Orthorhombic Rb3TaSe2Po2 from first principles

The starting structure is a guess, made by putting other elements into another crystal's structure, with its cell estimated from like compounds, by learned potentials and a fit to DFT's volumes.

Method
Structure relaxed by HSE06 in our DFT code. Also run on that structure: TPSS (VASP). Relaxed separately: r2SCAN (our DFT code).

Computing times, on virtual CPUs of a shared AMD EPYC server
Method | k-points | One run
HSE06 (our DFT code) | 4×4×4 | 2.6 min on 6 CPUs
HSE06 (VASP) | 2×2×2 | not given
r2SCAN (our DFT code) | 4×4×4 | 93 s on 2 CPUs
TPSS (VASP) | 4×4×4 | not given
SCAN+rVV10 (VASP) | 4×4×4 | not given
HSE12 (our DFT code) | 2×2×2 | 66 s on 2 CPUs
One run is the wall time to compute the 8-atom cell from scratch, at fixed geometry with those k-points, plus any analysis of its bands, orbitals and charges, which differs between methods. Semilocal runs correct the energies, forces and stresses of HSE06 (VASP) and HSE12 (our DFT code) for a coarse k-mesh, and a single run's time leaves them out.

Spin-orbit coupling splits the 6p bands of Po by 2 eV or more, so the gaps, masses and densities of states of a method without it are rough.

Properties
Property | HSE06 | r2SCAN | TPSS
Band gap (eV) | 2.15 | 1.75 | 1.61
Formation energy (eV/atom) | −0.977 | −1.042 | n/a
Volume per atom (Å³) | 42.69 | 41.97 | n/a
Harmonic-mean electron mass (m_e) | n/a | 0.953 | n/a
Harmonic-mean hole mass (m_e) | n/a | 0.86 | n/a

In HSE06 the gap is direct; the valence edge is mainly Po p; the conduction edge is mainly Ta d. Local-orbital LDA in the program SIESTA disagrees on the volume per atom, giving 37.28 Å³. The machine-learned potential PET-MAD-S 1.6+D3(BJ) has no result, as it shrinks the cell's volume by over 3%, and such a cell with this element isn't given.

Stability
At 0 K, PBEsol in our DFT code finds almost no stiffness against one strain.

Structure
data_Rb3TaSe2Po2
_symmetry_space_group_name_H-M 'Fmm2'
_symmetry_Int_Tables_number 42
_cell_length_a 11.58
_cell_length_b 13.061
_cell_length_c 9.033
_cell_angle_alpha 90
_cell_angle_beta 90
_cell_angle_gamma 90
loop_
_atom_site_label
_atom_site_fract_x
_atom_site_fract_y
_atom_site_fract_z
Se1 0.3331 0 0.1719
Rb1 0 0 0.9965
Rb2 0.25 0.25 0.1016
Ta1 0 0 0.52
Po1 0 0.1737 0.3511